Relaxed structures: Fm-3m Pt(100) on Fm-3m PtIn2(111)

12 cells of Pt(100) on 5 of PtIn2(111), with [001] along [1-21]; the film is strained by −0.6% and −4.4% in the plane and +3.8% along its normal. The learned potential PET-MAD placed the film on the substrate, for up to three pairs of terminations. DFT then relaxed up to 6 Å on each side of the interface, with the rest of the substrate held and the rest of the film rigid, and the same atoms of each slab alone.

The interface (In40Pt92), relaxed in r2SCAN+rVV10:
132
Lattice="0 7.8221 0 -11.2903 -3.9111 0 0 0 38.4" pbc="T T F"
In -11.285 -1.303 6.771
In -6.769 -1.303 6.771
In -9.027 2.608 6.771
In -4.511 2.608 6.771
In -2.253 6.519 6.771
Pt -9.027 0 7.606
Pt -4.511 0 7.606
Pt -11.285 3.911 7.606
Pt -6.769 3.911 7.606
Pt -2.253 3.911 7.606
In -9.027 -2.606 8.532
In -11.285 1.305 8.532
In -6.769 1.305 8.532
In -2.253 1.305 8.532
In -4.511 5.216 8.532
In -11.287 -3.909 10.372
In -9.029 0.002 10.372
In -4.513 0.002 10.372
In -6.771 3.913 10.372
In -2.255 3.913 10.372
Pt -9.032 -2.607 11.288
Pt -6.774 1.304 11.288
Pt -2.258 1.304 11.288
Pt -4.516 5.215 11.288
Pt 0 5.215 11.288
In -6.774 -1.304 12.21
In -9.032 2.607 12.21
In -4.516 2.607 12.21
In 0 2.607 12.21
In -2.258 6.519 12.21
In -9.032 -2.607 14.054
In -6.774 1.304 14.054
In -2.258 1.304 14.054
In -4.516 5.215 14.054
In 0 5.215 14.054
Pt -9.064 2.591 14.95
Pt -4.515 2.559 14.945
Pt -11.249 -1.326 14.954
Pt -6.741 -1.285 14.975
Pt -2.269 6.534 14.973
In -6.775 3.912 15.789
In -2.233 3.908 15.782
In -8.986 -0.019 15.936
In -0.02 7.804 15.948
In -4.499 -0.038 15.981
In -11.274 -1.334 17.687
In -4.523 2.454 17.657
In -9.06 2.582 17.688
In -6.703 -1.226 17.779
In -2.333 6.595 17.78
Pt -6.799 3.914 18.436
Pt -2.248 3.908 18.429
Pt -9.003 0.003 18.702
Pt -0.038 0 18.719
Pt -4.522 -0.084 19.146
In -4.519 4.941 19.343
In -9.029 -2.65 19.371
In -0.019 5.159 19.365
In -6.743 1.473 19.552
In -2.301 1.473 19.556
Pt -6.411 3.766 21.24
Pt -2.608 3.769 21.242
Pt -10.117 -0.202 21.367
Pt -4.511 1.81 21.417
Pt -10.189 3.702 21.373
Pt -6.384 -0.238 21.555
Pt -2.632 -0.238 21.559
Pt -8.334 1.804 21.622
Pt -0.683 1.8 21.61
Pt -4.506 5.715 21.75
Pt -8.243 -2.132 21.751
Pt -0.773 5.693 21.751
Pt -6.372 1.8 23.536
Pt -2.645 1.8 23.534
Pt -4.508 3.683 23.496
Pt -10.157 -2.142 23.622
Pt -8.255 -0.166 23.606
Pt -4.508 -0.152 23.628
Pt -0.76 -0.166 23.609
Pt -10.151 1.766 23.627
Pt -8.284 3.705 23.568
Pt -0.73 3.703 23.56
Pt -6.375 -2.178 23.67
Pt -2.636 5.639 23.672
Pt -8.264 -2.161 25.624
Pt -10.141 -0.197 25.639
Pt -6.381 -0.18 25.643
Pt -2.634 -0.181 25.642
Pt -8.263 1.773 25.604
Pt -4.507 1.779 25.589
Pt -0.751 1.769 25.605
Pt -10.162 3.72 25.64
Pt -6.382 3.7 25.622
Pt -2.627 3.697 25.621
Pt -4.505 5.654 25.648
Pt -0.746 5.663 25.627
Pt -10.152 -2.152 27.657
Pt -6.388 -2.152 27.657
Pt -8.27 -0.197 27.657
Pt -4.507 -0.197 27.657
Pt -0.743 -0.197 27.657
Pt -10.152 1.759 27.657
Pt -6.388 1.759 27.657
Pt -2.625 1.759 27.657
Pt -8.27 3.714 27.657
Pt -4.507 3.714 27.657
Pt -0.743 3.714 27.657
Pt -2.625 5.67 27.657
Pt -8.27 -2.155 29.692
Pt -10.152 -0.2 29.692
Pt -6.389 -0.2 29.692
Pt -2.625 -0.2 29.692
Pt -8.27 1.756 29.692
Pt -4.507 1.756 29.692
Pt -0.744 1.756 29.692
Pt -10.152 3.711 29.692
Pt -6.389 3.711 29.692
Pt -2.625 3.711 29.692
Pt -4.507 5.667 29.692
Pt -0.744 5.667 29.692
Pt -10.153 -2.156 31.679
Pt -6.389 -2.156 31.679
Pt -8.271 -0.201 31.679
Pt -4.508 -0.201 31.679
Pt -0.744 -0.201 31.679
Pt -10.153 1.755 31.679
Pt -6.389 1.755 31.679
Pt -2.626 1.755 31.679
Pt -8.271 3.71 31.679
Pt -4.508 3.71 31.679
Pt -0.744 3.71 31.679
Pt -2.626 5.666 31.679

The strained slab of Fm-3m Pt(100) alone (Pt72), relaxed in r2SCAN+rVV10:
72
Lattice="0 7.8221 0 -11.2903 -3.9111 0 0 0 24" pbc="T T F"
Pt -8.268 -2.168 6.964
Pt -10.15 -0.213 6.964
Pt -6.387 -0.213 6.964
Pt -2.623 -0.213 6.964
Pt -8.268 1.743 6.964
Pt -4.505 1.743 6.964
Pt -0.741 1.743 6.964
Pt -10.15 3.698 6.964
Pt -6.386 3.698 6.964
Pt -2.623 3.698 6.964
Pt -4.505 5.654 6.964
Pt -0.741 5.654 6.964
Pt -10.15 -2.169 8.951
Pt -6.386 -2.169 8.951
Pt -8.268 -0.213 8.951
Pt -4.505 -0.213 8.951
Pt -0.741 -0.213 8.951
Pt -10.15 1.742 8.951
Pt -6.386 1.743 8.95
Pt -2.623 1.743 8.95
Pt -8.268 3.698 8.951
Pt -4.505 3.698 8.95
Pt -0.741 3.698 8.951
Pt -2.623 5.654 8.951
Pt -8.268 -2.169 10.973
Pt -10.149 -0.213 10.973
Pt -6.386 -0.214 10.973
Pt -2.623 -0.213 10.973
Pt -8.268 1.742 10.973
Pt -4.504 1.742 10.973
Pt -0.741 1.742 10.973
Pt -10.149 3.697 10.973
Pt -6.386 3.698 10.973
Pt -2.623 3.697 10.973
Pt -4.504 5.653 10.973
Pt -0.741 5.653 10.973
Pt -10.149 -2.17 13.013
Pt -6.385 -2.17 13.013
Pt -8.267 -0.214 13.013
Pt -4.504 -0.214 13.013
Pt -0.74 -0.214 13.013
Pt -10.149 1.741 13.013
Pt -6.385 1.741 13.013
Pt -2.622 1.741 13.013
Pt -8.267 3.697 13.013
Pt -4.504 3.697 13.013
Pt -0.74 3.697 13.013
Pt -2.622 5.652 13.013
Pt -8.268 -2.173 15.048
Pt -10.149 -0.217 15.048
Pt -6.386 -0.217 15.048
Pt -2.622 -0.217 15.048
Pt -8.268 1.738 15.048
Pt -4.504 1.738 15.048
Pt -0.741 1.738 15.048
Pt -10.149 3.694 15.048
Pt -6.386 3.694 15.048
Pt -2.622 3.694 15.048
Pt -4.504 5.649 15.048
Pt -0.741 5.65 15.048
Pt -10.15 -2.174 17.035
Pt -6.386 -2.174 17.035
Pt -8.268 -0.218 17.035
Pt -4.505 -0.218 17.035
Pt -0.741 -0.218 17.035
Pt -10.15 1.737 17.035
Pt -6.386 1.737 17.035
Pt -2.623 1.737 17.035
Pt -8.268 3.693 17.035
Pt -4.505 3.693 17.035
Pt -0.741 3.693 17.035
Pt -2.623 5.649 17.035
